Relaxed structures: I4/mmm Mn3Ga(001) on F-43m ZnS(100)

2 cells of Mn3Ga(001) on 2 of ZnS(100), with [1-10] along [001]; the film is strained by −0.1% and −0.1% in the plane and +0.1% along its normal. The learned potential PET-MAD placed the film on the substrate, for up to three pairs of terminations. DFT then relaxed up to 6 Å on each side of the interface, with the rest of the substrate held and the rest of the film rigid, and the same atoms of each slab alone.

The interface (8 Ga, 24 Mn, 14 S and 14 Zn atoms), relaxed in r2SCAN+rVV10:
60
Lattice="3.7975 3.7975 0 -3.7975 3.7975 0 0 0 46.08" pbc="T T F"
S -0.004 1.899 6.668
Zn -0.004 0.452 8.278
Zn -0.002 3.349 8.276
S -1.901 3.801 9.539
S 1.893 3.801 9.541
Zn -1.876 5.699 10.894
Zn 1.87 5.699 10.895
S -0.003 1.899 12.221
S -0.003 5.697 12.25
Zn 0 0 13.576
Zn 0 3.797 13.576
S -1.899 3.798 14.919
S 1.899 3.797 14.919
Zn -1.899 1.899 16.262
Zn 1.899 1.899 16.262
S 0 1.899 17.604
S 0 5.696 17.604
Zn 0 0 18.947
Zn 0 3.797 18.947
S -1.899 3.824 20.286
S 1.899 3.766 20.286
Zn 1.898 5.694 21.559
Zn -1.899 5.693 21.69
S -0.076 1.898 22.97
S 0.075 5.695 22.971
Zn 0.001 3.795 24.454
Zn 3.792 3.797 24.454
S -1.901 5.69 25.312
Mn -0.063 1.893 26.599
Mn -1.9 3.796 26.629
Mn 1.897 3.788 26.628
Mn 0.06 5.691 26.599
Ga -0.001 3.793 28.502
Mn 1.897 5.691 28.468
Ga -0.002 7.59 28.502
Mn -1.901 5.692 28.558
Mn -0.009 1.894 30.318
Mn -1.9 3.783 30.319
Mn 1.897 3.803 30.32
Mn 0.006 5.692 30.319
Mn -0.002 3.793 32.131
Ga -1.9 5.692 32.131
Ga 1.897 5.691 32.131
Mn -0.001 7.59 32.131
Mn -0.001 1.894 33.953
Mn -1.9 3.793 33.953
Mn 1.897 3.793 33.953
Mn -0.002 5.691 33.953
Ga -0.002 3.793 35.775
Mn -1.9 5.692 35.775
Mn 1.897 5.691 35.775
Ga -0.001 7.59 35.775
Mn -0.001 1.894 37.598
Mn -1.9 3.793 37.598
Mn 1.897 3.793 37.598
Mn -0.002 5.691 37.598
Mn -0.002 3.793 39.42
Ga -1.9 5.692 39.42
Ga 1.897 5.691 39.42
Mn -0.001 7.59 39.42

The slab of F-43m ZnS(100) alone (14 S and 14 Zn atoms), relaxed in r2SCAN+rVV10:
28
Lattice="3.7975 3.7975 0 -3.7975 3.7975 0 0 0 33.6" pbc="T T F"
S -0.004 1.899 7.205
Zn -0.004 0.452 8.814
Zn -0.002 3.349 8.813
S -1.901 3.801 10.076
S 1.893 3.801 10.078
Zn -1.876 5.699 11.43
Zn 1.87 5.699 11.432
S -0.003 1.899 12.758
S -0.003 5.697 12.787
Zn 0 0 14.113
Zn 0 3.797 14.113
S -1.899 3.798 15.456
S 1.899 3.797 15.456
Zn -1.899 1.899 16.798
Zn 1.899 1.899 16.798
S 0 1.899 18.141
S 0 5.696 18.141
Zn 0 0 19.484
Zn 0 3.797 19.484
S -1.898 3.795 20.836
S 1.899 3.795 20.808
Zn 1.9 1.923 22.165
Zn 1.9 5.667 22.166
S 0.002 1.894 23.518
S 0.001 5.69 23.52
Zn -3.343 3.792 24.783
Zn -0.456 3.79 24.779
S -1.897 3.802 26.395

The strained slab of I4/mmm Mn3Ga(001) alone (8 Ga and 24 Mn atoms), relaxed in r2SCAN+rVV10:
32
Lattice="3.7975 3.7975 0 -3.7975 3.7975 0 0 0 25.92" pbc="T T F"
Mn 0 1.894 6.54
Mn -1.899 3.792 6.54
Mn 1.899 3.792 6.54
Mn 0 5.691 6.54
Mn -1.899 5.691 8.393
Mn 1.899 5.691 8.393
Ga 0 3.792 8.477
Ga 0 7.59 8.477
Mn 0 1.894 10.238
Mn -1.899 3.792 10.238
Mn 1.898 3.792 10.238
Mn 0 5.691 10.238
Mn 0 3.792 12.049
Ga -1.899 5.691 12.049
Ga 1.899 5.691 12.049
Mn 0 7.59 12.049
Mn 0 1.894 13.871
Mn -1.899 3.792 13.871
Mn 1.899 3.792 13.871
Mn 0 5.691 13.871
Ga 0 3.792 15.694
Mn -1.899 5.691 15.694
Mn 1.899 5.691 15.694
Ga 0 7.59 15.694
Mn 0 1.894 17.516
Mn -1.899 3.792 17.516
Mn 1.899 3.792 17.516
Mn 0 5.691 17.516
Mn 0 3.792 19.338
Ga -1.899 5.691 19.338
Ga 1.899 5.691 19.338
Mn 0 7.59 19.338

The interface (8 Ga, 24 Mn, 14 S and 14 Zn atoms), relaxed in r2SCAN+rVV10:
60
Lattice="3.7975 3.7975 0 -3.7975 3.7975 0 0 0 44.8" pbc="T T F"
Zn 1.893 1.901 6.93
S -0.215 1.901 7.13
S 0.205 5.699 7.126
Zn -0.002 0.001 8.517
Zn -0.002 3.801 8.517
S -1.901 3.815 9.869
S 1.896 3.783 9.867
Zn -1.898 1.899 11.207
Zn 1.899 1.901 11.229
S 0 1.899 12.551
S 0 5.696 12.551
Zn 0 0 13.893
Zn 0 3.797 13.893
S -1.899 3.798 15.236
S 1.899 3.797 15.236
Zn -1.899 1.899 16.578
Zn 1.899 1.899 16.578
S 0 1.899 17.921
S 0 5.696 17.921
Zn -3.768 3.797 19.231
Zn -0.029 3.797 19.232
S 1.9 3.793 20.533
S -1.898 3.796 20.57
Zn 1.901 1.983 21.909
Zn 1.901 5.606 21.903
S -0.001 1.898 23.38
S 0.005 5.696 23.38
Zn -1.897 3.793 23.556
Mn 1.903 1.92 25.201
Mn 0.04 3.791 25.159
Mn 3.763 3.792 25.159
Mn 1.901 5.663 25.202
Mn 0.003 1.892 27.012
Ga -1.895 3.791 27.018
Ga 1.902 3.791 27.028
Mn 0.003 5.69 27.012
Mn 0.001 3.791 28.816
Mn -1.895 5.689 28.809
Mn 1.902 5.691 28.809
Mn 0.005 7.589 28.816
Ga 0.003 1.892 30.616
Mn -1.895 3.791 30.616
Mn 1.902 3.791 30.616
Ga 0.003 5.69 30.616
Mn 0.003 3.791 32.438
Mn -1.895 5.69 32.438
Mn 1.902 5.69 32.438
Mn 0.003 7.588 32.438
Mn 0.003 1.892 34.26
Ga -1.895 3.791 34.26
Ga 1.902 3.791 34.26
Mn 0.003 5.69 34.26
Mn 0.003 3.791 36.083
Mn -1.895 5.69 36.083
Mn 1.902 5.69 36.083
Mn 0.003 7.588 36.083
Ga 0.003 1.892 37.905
Mn -1.895 3.791 37.905
Mn 1.902 3.791 37.905
Ga 0.003 5.69 37.905

The slab of F-43m ZnS(100) alone (14 S and 14 Zn atoms), relaxed in r2SCAN+rVV10:
28
Lattice="3.7975 3.7975 0 -3.7975 3.7975 0 0 0 30.24" pbc="T T F"
Zn 1.893 1.901 6.809
S -0.215 1.901 7.009
S 0.205 5.699 7.005
Zn -0.002 0.001 8.396
Zn -0.002 3.801 8.395
S -1.901 3.815 9.748
S 1.896 3.783 9.746
Zn -1.898 1.899 11.086
Zn 1.899 1.901 11.107
S 0 1.899 12.429
S 0 5.696 12.429
Zn 0 0 13.772
Zn 0 3.797 13.772
S -1.899 3.798 15.115
S 1.899 3.797 15.115
Zn -1.899 1.899 16.457
Zn 1.899 1.899 16.457
S 0 1.899 17.8
S 0 5.696 17.8
Zn 0.004 3.797 19.13
Zn -3.792 3.798 19.152
S -1.88 3.794 20.482
S 1.888 3.794 20.481
Zn -1.895 5.694 21.841
Zn 1.902 5.691 21.841
S 0.005 1.689 23.225
S 0.004 5.906 23.226
Zn -0.001 3.798 23.431

The interface (8 Ga, 24 Mn, 14 S and 14 Zn atoms), relaxed in r2SCAN+rVV10:
60
Lattice="3.7975 3.7975 0 -3.7975 3.7975 0 0 0 44.8" pbc="T T F"
Zn 1.893 1.901 6.574
S -0.215 1.901 6.775
S 0.205 5.699 6.77
Zn -0.002 0.001 8.161
Zn -0.002 3.801 8.161
S -1.901 3.815 9.513
S 1.896 3.783 9.511
Zn -1.898 1.899 10.851
Zn 1.899 1.901 10.873
S 0 1.899 12.195
S 0 5.696 12.195
Zn 0 0 13.538
Zn 0 3.797 13.538
S -1.899 3.798 14.88
S 1.899 3.797 14.88
Zn -1.899 1.899 16.223
Zn 1.899 1.899 16.223
S 0 1.899 17.566
S 0 5.696 17.566
Zn -3.796 3.798 18.902
Zn 0.002 3.798 18.884
S -1.884 3.798 20.223
S 1.888 3.797 20.223
Zn -1.896 1.899 21.56
Zn -1.896 5.696 21.56
S 0.003 1.714 22.881
S 0.003 5.879 22.881
Zn 0.006 3.796 23.719
Mn 0.005 1.829 25.376
Mn 0.005 5.764 25.376
Ga -1.854 3.797 25.659
Ga 1.865 3.797 25.658
Mn -1.894 1.898 27.344
Mn -3.793 3.797 27.319
Mn -1.893 5.696 27.344
Mn 0.005 3.796 27.386
Ga 0.005 1.885 29.143
Ga 0.005 5.709 29.143
Mn -1.896 3.797 29.158
Mn 1.906 3.797 29.158
Mn -1.893 1.898 30.98
Mn -3.792 3.797 30.98
Mn 0.005 3.797 30.98
Mn -1.893 5.695 30.98
Mn 0.005 1.898 32.802
Ga -1.893 3.797 32.802
Ga 1.904 3.796 32.802
Mn 0.005 5.695 32.802
Mn -1.893 1.898 34.625
Mn -3.792 3.797 34.625
Mn 0.005 3.797 34.625
Mn -1.893 5.695 34.625
Ga 0.005 1.898 36.447
Mn -1.893 3.797 36.447
Mn 1.904 3.796 36.447
Ga 0.005 5.695 36.447
Mn -1.893 1.898 38.27
Mn -3.792 3.797 38.27
Mn 0.005 3.797 38.27
Mn -1.893 5.695 38.27

The strained slab of I4/mmm Mn3Ga(001) alone (8 Ga and 24 Mn atoms), relaxed in r2SCAN+rVV10:
32
Lattice="3.7975 3.7975 0 -3.7975 3.7975 0 0 0 25.92" pbc="T T F"
Mn 0.005 1.898 6.559
Mn 0.005 5.696 6.559
Ga -1.893 3.797 6.651
Ga 1.904 3.797 6.651
Mn -1.894 1.898 8.405
Mn -3.792 3.797 8.405
Mn 0.005 3.797 8.405
Mn -1.894 5.695 8.405
Ga 0.005 1.898 10.212
Mn -1.894 3.797 10.235
Mn 1.904 3.797 10.235
Ga 0.005 5.696 10.212
Mn -1.893 1.898 12.049
Mn -3.792 3.797 12.049
Mn 0.005 3.797 12.049
Mn -1.893 5.696 12.049
Mn 0.005 1.898 13.871
Ga -1.893 3.797 13.871
Ga 1.904 3.797 13.871
Mn 0.005 5.696 13.871
Mn -1.893 1.898 15.694
Mn -3.792 3.797 15.694
Mn 0.005 3.797 15.694
Mn -1.893 5.696 15.694
Ga 0.005 1.898 17.516
Mn -1.893 3.797 17.516
Mn 1.904 3.797 17.516
Ga 0.005 5.696 17.516
Mn -1.893 1.898 19.338
Mn -3.792 3.797 19.338
Mn 0.005 3.797 19.338
Mn -1.893 5.696 19.338
